Relaxed surfaces of Mn2SiRu3 (Immm)

Miller indices refer to the conventional cell with roughly a = 4.1 Å, b = 12.5 Å, c = 6.0 Å. A slab's termination, or an adsorbate's site, needn't be the most stable one. Unless it was free, the lattice is the bulk crystal's, which may come from another functional.

A (010) slab with N added as an adsorbate (16 Mn, 1 N, 24 Ru and 8 Si atoms, net moment 0.1 μB), relaxed in r2SCAN with the first 24 atoms held:
49
Lattice="7.2562 0 0 -2.4646 6.8305 0 0 0 24.9282" pbc="T T F"
Mn -1.228 3.41 5.89
Mn 1.168 6.825 5.89
Si 1.192 1.706 6.035
Si 3.588 5.122 6.035
Ru 6.122 0.821 6.08
Ru 3.533 2.598 6.052
Ru 1.262 4.237 6.08
Ru -1.327 6.013 6.052
Mn 4.804 1.703 8.05
Mn -0.056 5.119 8.05
Ru 2.364 0.868 8.091
Ru 0.011 2.517 8.099
Mn 2.403 3.395 8.096
Ru 4.76 4.283 8.091
Ru 2.407 5.932 8.099
Mn -2.457 6.81 8.096
Mn 3.638 0.017 10.124
Mn -1.222 3.432 10.124
Ru 6.066 0.849 10.213
Si 1.2 1.718 10.16
Ru 3.603 2.591 10.216
Ru 1.206 4.264 10.213
Si 3.596 5.134 10.16
Ru -1.257 6.006 10.216
Ru 2.44 0.84 12.232
Ru -0.032 2.59 12.225
Ru 4.828 4.27 12.201
Ru 2.378 6.005 12.198
Mn 0.012 0.02 12.304
Si 4.822 1.719 12.27
Mn 2.398 3.424 12.316
Si -0.03 5.129 12.272
Ru 6.005 0.879 14.333
Ru 3.626 2.491 14.347
Mn 5.985 3.419 14.304
Mn 3.56 5.115 14.345
Ru -1.211 5.945 14.337
Mn 1.213 6.771 14.318
Mn 1.178 1.697 14.4
Ru 1.112 4.255 14.362
Ru 4.811 4.254 16.333
Ru 2.597 0.734 16.417
Si 4.827 1.695 16.377
Ru -0.202 2.678 16.439
Si -0.054 5.12 16.388
Ru 2.361 5.955 16.371
Mn 0.012 0.004 16.607
Mn 2.38 3.388 16.628
N 1.201 1.705 17.197

A (010) slab with O added as an adsorbate (16 Mn, 1 O, 24 Ru and 8 Si atoms, net moment 0.1 μB), relaxed in r2SCAN with the first 24 atoms held:
49
Lattice="7.2562 0 0 -2.4646 6.8305 0 0 0 24.9282" pbc="T T F"
Mn -1.228 3.41 5.89
Mn 1.168 6.825 5.89
Si 1.192 1.706 6.035
Si 3.588 5.122 6.035
Ru 6.122 0.821 6.08
Ru 3.533 2.598 6.052
Ru 1.262 4.237 6.08
Ru -1.327 6.013 6.052
Mn 4.804 1.703 8.05
Mn -0.056 5.119 8.05
Ru 2.364 0.868 8.091
Ru 0.011 2.517 8.099
Mn 2.403 3.395 8.096
Ru 4.76 4.283 8.091
Ru 2.407 5.932 8.099
Mn -2.457 6.81 8.096
Mn 3.638 0.017 10.124
Mn -1.222 3.432 10.124
Ru 6.066 0.849 10.213
Si 1.2 1.718 10.16
Ru 3.603 2.591 10.216
Ru 1.206 4.264 10.213
Si 3.596 5.134 10.16
Ru -1.257 6.006 10.216
Ru 2.435 0.847 12.214
Ru -0.022 2.588 12.213
Ru 4.825 4.265 12.21
Ru 2.375 6.001 12.214
Mn 0.009 0.011 12.311
Si 4.83 1.714 12.263
Mn 2.398 3.431 12.31
Si -0.033 5.13 12.271
Ru 5.999 0.873 14.342
Ru 3.631 2.49 14.323
Mn 6.002 3.4 14.31
Ru -1.208 5.942 14.342
Mn 1.182 6.786 14.31
Mn 1.182 1.697 14.365
Ru 1.109 4.249 14.356
Mn 3.563 5.107 14.403
Ru 2.487 0.845 16.436
Si 4.793 1.736 16.372
Ru -0.051 2.618 16.432
Ru 4.943 4.21 16.363
Si -0.018 5.108 16.392
Ru 2.258 6.069 16.376
Mn 2.453 3.476 16.567
Mn 4.767 6.781 16.576
O 0.903 1.294 17.575

A (010) slab with O added as an adsorbate (16 Mn, 1 O, 24 Ru and 8 Si atoms, net moment 0.1 μB), relaxed in r2SCAN with the first 24 atoms held:
49
Lattice="7.2562 0 0 -2.4646 6.8305 0 0 0 24.9282" pbc="T T F"
Mn -1.228 3.41 5.89
Mn 1.168 6.825 5.89
Si 1.192 1.706 6.035
Si 3.588 5.122 6.035
Ru 6.122 0.821 6.08
Ru 3.533 2.598 6.052
Ru 1.262 4.237 6.08
Ru -1.327 6.013 6.052
Mn 4.804 1.703 8.05
Mn -0.056 5.119 8.05
Ru 2.364 0.868 8.091
Ru 0.011 2.517 8.099
Mn 2.403 3.395 8.096
Ru 4.76 4.283 8.091
Ru 2.407 5.932 8.099
Mn -2.457 6.81 8.096
Mn 3.638 0.017 10.124
Mn -1.222 3.432 10.124
Ru 6.066 0.849 10.213
Si 1.2 1.718 10.16
Ru 3.603 2.591 10.216
Ru 1.206 4.264 10.213
Si 3.596 5.134 10.16
Ru -1.257 6.006 10.216
Ru 2.441 0.847 12.223
Ru -0.02 2.589 12.211
Ru 4.838 4.267 12.225
Ru 2.376 6.005 12.216
Mn 0.007 0.017 12.303
Si 4.828 1.719 12.259
Mn 2.405 3.435 12.315
Si -0.022 5.129 12.264
Ru 5.981 0.871 14.336
Ru 3.649 2.516 14.316
Mn -1.222 3.392 14.332
Ru -1.228 5.937 14.331
Mn 1.168 6.8 14.335
Mn 1.175 1.703 14.368
Ru 1.133 4.272 14.361
Mn 3.563 5.114 14.383
Ru 2.507 0.869 16.348
Ru -0.01 2.669 16.365
Ru 4.927 4.242 16.354
Si -0.022 5.176 16.371
Ru 2.305 6.021 16.393
Mn 0.036 0.017 16.527
Si 4.802 1.781 16.456
Mn 2.459 3.439 16.539
O 5.754 0.766 17.503

A (010) slab (16 Mn, 24 Ru and 8 Si atoms), relaxed in r2SCAN with the first 24 atoms held:
48
Lattice="7.2562 0 0 -2.4646 6.8305 0 0 0 24.9282" pbc="T T F"
Mn -1.228 3.41 5.89
Mn 1.168 6.825 5.89
Si 1.192 1.706 6.035
Si 3.588 5.122 6.035
Ru 6.122 0.821 6.08
Ru 3.533 2.598 6.052
Ru 1.262 4.237 6.08
Ru -1.327 6.013 6.052
Mn 4.804 1.703 8.05
Mn -0.056 5.119 8.05
Ru 2.364 0.868 8.091
Ru 0.011 2.517 8.099
Mn 2.403 3.395 8.096
Ru 4.76 4.283 8.091
Ru 2.407 5.932 8.099
Mn -2.457 6.81 8.096
Mn 3.638 0.017 10.124
Mn -1.222 3.432 10.124
Ru 6.066 0.849 10.213
Si 1.2 1.718 10.16
Ru 3.603 2.591 10.216
Ru 1.206 4.264 10.213
Si 3.596 5.134 10.16
Ru -1.257 6.006 10.216
Ru 2.44 0.851 12.216
Ru -0.022 2.592 12.215
Ru 4.835 4.266 12.216
Ru 2.373 6.008 12.215
Mn 0.011 0.018 12.304
Si 4.83 1.72 12.267
Mn 2.407 3.433 12.304
Si -0.031 5.135 12.268
Ru 5.998 0.873 14.338
Ru 3.646 2.523 14.328
Mn -1.22 3.401 14.334
Ru 1.137 4.289 14.338
Ru -1.215 5.939 14.329
Mn 1.174 6.818 14.334
Mn 1.184 1.711 14.381
Mn 3.577 5.125 14.381
Ru 2.502 0.835 16.353
Si 4.829 1.719 16.392
Ru -0.082 2.607 16.378
Ru 4.904 4.247 16.352
Si -0.032 5.133 16.391
Ru 2.306 6.025 16.379
Mn 0.015 0.006 16.54
Mn 2.412 3.424 16.538
